Relaxed structures from a DFT study of the aqueous cleavage of the Si-N bond of Si(NH2)3-NH2 (a cluster model of silicon nitride) by HF with H3O⁺; 3 further explicit waters, its parts already together

They can include metastable forms and fragments. Learned potentials proposed many of the starting structures.

The reactants' complex (1 F, 18 H, 4 N, 4 O and 1 Si atoms, charge +1, singlet), relaxed in B3LYP-D4 in a continuum of water:
28
pbc="F F F"
N 2.14 -0.268 2.003
Si 1.453 0.588 0.743
N 1.213 -0.616 -0.582
N 2.278 1.985 0.342
N -0.265 1.124 0.985
F -0.391 0.201 -2.467
O -2.041 -1.057 0.912
O -1.057 2.438 -1.345
O -2.619 -0.886 -1.704
O 0.028 -2.825 0.724
H 2.544 0.19 2.817
H 1.979 -1.262 2.152
H 0.802 -1.51 -0.211
H 0.569 -0.278 -1.377
H 3.295 2.028 0.326
H 1.847 2.768 -0.145
H -0.599 1.722 0.178
H -0.371 1.687 1.839
H -1.766 -0.498 -2.053
H -0.813 -2.331 0.876
H -2.839 -1.093 1.46
H -0.949 0.327 1.056
H -0.466 3.151 -1.628
H -0.803 1.644 -1.894
H -2.35 -1.023 -0.037
H -2.707 -1.748 -2.137
H 2.109 -0.87 -1.017
H -0.22 -3.589 0.181

The products' complex (1 F, 18 H, 4 N, 4 O and 1 Si atoms, charge +1, singlet), relaxed in B3LYP-D4 in a continuum of water:
28
pbc="F F F"
N 0.069 0.297 1.695
Si 0.291 0.553 -0.223
N 1.104 2.299 0.177
N -0.56 -1.156 -0.646
N 3.068 -1.168 -2.369
F 0.434 0.871 -1.887
O -1.963 -1.885 1.896
O -1.295 1.292 -0.166
O -3.472 0.201 1.013
O 1.814 -0.191 -0.075
H -0.463 -0.55 1.938
H -0.428 1.076 2.139
H 0.429 3.001 0.495
H 1.541 2.676 -0.67
H -1.032 -1.6 0.158
H 0.115 -1.834 -1.007
H 2.445 -1.787 -2.894
H -2.417 -2.738 1.952
H 1.847 2.245 0.88
H -3.787 0.816 1.691
H 3.915 -1.707 -2.175
H 3.34 -0.421 -3.012
H 0.978 0.21 2.159
H 2.236 -0.51 -0.919
H -1.587 1.613 -1.03
H -1.278 -1.035 -1.366
H -2.689 0.648 0.594
H -2.653 -1.217 1.655

An intermediate (1 F, 18 H, 4 N, 4 O and 1 Si atoms, charge +1, singlet), relaxed in B3LYP-D4 in a continuum of water:
28
pbc="F F F"
N 0.716 0.667 -0.883
Si 0.241 0.587 0.997
N 1.51 1.641 1.39
N -0.337 0.571 2.87
N -1.406 1.342 0.539
F 0.876 -2.617 -0.83
O -0.824 -1.486 -2.385
O 0.167 -1.044 1.033
O -2.859 -0.61 -0.819
O 2.994 -1.157 -1.241
H 1.634 0.209 -1.047
H 0.059 0.167 -1.5
H 1.723 1.953 2.333
H 2.189 1.988 0.717
H -0.519 1.497 3.274
H 0.382 0.135 3.458
H 0.451 -1.646 0.276
H -0.938 -1.935 -3.235
H -1.306 2.157 -0.079
H -2.189 -0.977 -1.451
H -1.974 1.663 1.331
H -2.002 0.643 0.014
H 0.794 1.623 -1.247
H 2.252 -1.814 -1.142
H -3.582 -0.281 -1.375
H -1.187 0.014 3.01
H 3.306 -1.258 -2.152
H -0.171 -2.031 -1.856

An intermediate (1 F, 18 H, 4 N, 4 O and 1 Si atoms, charge +1, singlet), relaxed in B3LYP-D4 in a continuum of water:
28
pbc="F F F"
N 0.424 0.97 0.425
Si 0.332 -0.095 -1.017
N 0.753 1.382 -2.264
N 2.278 -0.429 -0.837
N 0.045 -1.704 0.049
F 0.422 -1.118 -2.386
O -1.886 -1.283 2.392
O -1.366 0.14 -1.211
O 0.593 -0.133 2.932
O -3.154 0.593 0.765
H 1.221 1.608 0.436
H -0.407 1.552 0.537
H 1.508 2.005 -1.959
H -0.078 1.972 -2.367
H 2.581 -0.461 0.142
H 2.871 0.273 -1.29
H -0.248 -2.486 -0.544
H -0.702 -1.565 0.749
H 0.997 1.054 -3.204
H -1.066 -0.85 2.723
H 0.567 0.284 2.012
H 0.857 -2.035 0.578
H -1.769 -0.385 -1.916
H -2.367 -0.574 1.907
H 0.63 0.614 3.548
H 2.541 -1.327 -1.257
H -2.505 0.481 0.022
H -3.07 1.519 1.037

An intermediate (1 F, 18 H, 4 N, 4 O and 1 Si atoms, charge +1, singlet), relaxed in B3LYP-D4 in a continuum of water:
28
pbc="F F F"
N 0.206 -1.565 2.265
Si -0.5 -0.408 0.824
N -1.426 0.657 -0.522
N -1.413 -1.993 0.061
N 0.898 -0.737 -0.252
F -1.898 -0.247 1.799
O 0.883 -0.031 -2.904
O 0.228 0.996 1.514
O 0.407 2.588 -2.043
O 1.91 2.722 0.301
H 1.004 -1.096 2.703
H 0.548 -2.482 1.96
H -1.782 0.134 -1.327
H -0.809 1.384 -0.918
H -1.203 -2.874 0.541
H -2.432 -1.891 0.106
H 1.736 -0.225 0.029
H 0.08 -0.382 -3.317
H -2.232 1.143 -0.117
H 1.017 2.663 -1.274
H 0.835 -0.33 -1.939
H 1.172 -1.718 -0.311
H -0.478 -1.735 3.01
H 1.339 2.065 0.779
H -0.331 1.472 2.142
H -1.175 -2.148 -0.925
H 0.628 1.721 -2.452
H 2.789 2.317 0.265

An intermediate (1 F, 18 H, 4 N, 4 O and 1 Si atoms, charge +1, singlet), relaxed in B3LYP-D4 in a continuum of water:
28
pbc="F F F"
N 2.223 -1.196 1.766
Si 0.447 -0.712 1.047
N 0.296 0.489 2.24
N 0.02 -2.358 0.989
N 1.299 -0.113 -0.518
F -1.733 2.055 -0.193
O -1.141 -0.232 0.313
O 0.737 2.652 -0.855
O -2.017 -1.25 -1.912
O -2.579 1.324 -2.599
H 2.141 -1.584 2.712
H 2.71 -1.907 1.208
H 1.14 3.211 -0.174
H -0.549 1.038 2.36
H 0.605 -3.119 1.321
H -0.92 -2.669 0.765
H 2.308 -0.286 -0.58
H 0.967 0.652 2.985
H 2.864 -0.397 1.84
H -1.393 0.786 0.143
H -1.46 -0.727 -0.513
H 0.885 -0.551 -1.35
H -0.212 2.55 -0.583
H 1.165 0.921 -0.64
H -2.22 -0.364 -2.312
H -1.313 -1.628 -2.462
H -2.265 1.689 -1.732
H -2.006 1.725 -3.269

An intermediate (1 F, 18 H, 4 N, 4 O and 1 Si atoms, charge +1, singlet), relaxed in B3LYP-D4 in a continuum of water:
28
pbc="F F F"
N 1.204 1.023 -0.198
Si 1.175 -0.72 -0.312
N 0.152 -0.604 -1.975
N -0.107 -1.638 0.43
N 2.192 -0.825 1.373
F -2.396 2.894 -0.303
O -0.852 2.097 1.301
O 2.456 -1.514 -1.033
O -1.847 -0.231 2.154
O -2.48 0.532 -1.657
H 1.99 1.447 0.294
H 1.053 1.553 -1.057
H -0.781 -0.154 -1.852
H 0.64 -0.067 -2.7
H -1.692 2.548 0.444
H -0.804 -2.067 -0.178
H 2.385 -1.794 1.649
H -0.089 1.708 0.771
H -0.029 -1.528 -2.383
H 1.704 -0.388 2.163
H 3.106 -0.366 1.301
H -2.938 0.651 -2.502
H -2.501 1.417 -1.228
H 2.411 -1.711 -1.979
H -1.228 -0.74 1.561
H 0.158 -2.325 1.136
H -1.61 -0.495 3.056
H -1.271 1.297 1.727

An intermediate (1 F, 18 H, 4 N, 4 O and 1 Si atoms, charge +1, singlet), relaxed in B3LYP-D4 in a continuum of water:
28
pbc="F F F"
N 0.731 -1.22 -1.708
Si -0.411 0.26 -1.142
N -1.429 1.777 -0.455
N 1.113 1.029 -0.369
N -0.765 0.673 -2.743
F -0.471 -1.22 2.161
O -1.394 1.308 2.444
O -1.29 -0.761 -0.21
O 1.262 -2.748 0.752
O 1.725 0.199 2.232
H 1.555 -0.978 -2.27
H 1.054 -1.767 -0.884
H -2.411 1.692 -0.74
H -1.437 1.758 0.584
H 1.962 0.855 -0.921
H 1.338 0.681 0.605
H -1.003 -0.972 0.729
H -2.277 1.322 2.841
H -1.12 2.709 -0.754
H 2.49 -0.397 2.233
H -0.431 0.155 -3.551
H 0.924 -3.649 0.638
H 0.184 -1.88 -2.271
H 0.933 -0.393 2.319
H -1.127 0.358 2.442
H 1.052 2.05 -0.283
H 0.603 -2.297 1.329
H -1.359 1.453 -3.009
